Relaxed surfaces of CaY2Se2S2 (Pnma)

Miller indices refer to the conventional cell with roughly a = 13.3 Å, b = 4.0 Å, c = 13.4 Å. A slab's termination, or an adsorbate's site, needn't be the most stable one. Unless it was free, the lattice is the bulk crystal's, which may come from another functional.

A (001) slab (4 Ca, 8 S, 8 Se and 8 Y atoms), relaxed in r2SCAN+rVV10:
28
Lattice="3.9766 0 0 0 13.2554 0 0 0 28.8997" pbc="T T F"
S 0.994 9.526 7.761
Y 2.982 11.101 8.471
Se 0.994 13.13 8.971
S 2.982 6.32 9.665
Y 0.994 8.02 10.013
Ca 2.982 1.589 10.117
Se 2.982 9.95 10.956
Se 0.994 3.386 11.262
Y 2.982 5.329 12.118
Ca 0.994 11.41 12.503
Se 2.982 0.292 12.671
S 0.994 7.062 12.783
Y 0.994 1.961 13.801
S 2.982 10.347 14.436
S 2.982 3.719 14.464
Y 0.994 8.588 15.099
S 0.994 0.434 16.117
Se 2.982 6.92 16.228
Ca 0.994 4.782 16.397
Y 2.982 11.957 16.782
Se 0.994 10.014 17.638
Se 2.982 3.322 17.944
Ca 2.982 8.217 18.783
Y 0.994 1.392 18.887
S 2.982 12.948 19.235
Se 0.994 6.502 19.929
Y 2.982 4.473 20.429
S 0.994 2.898 21.138
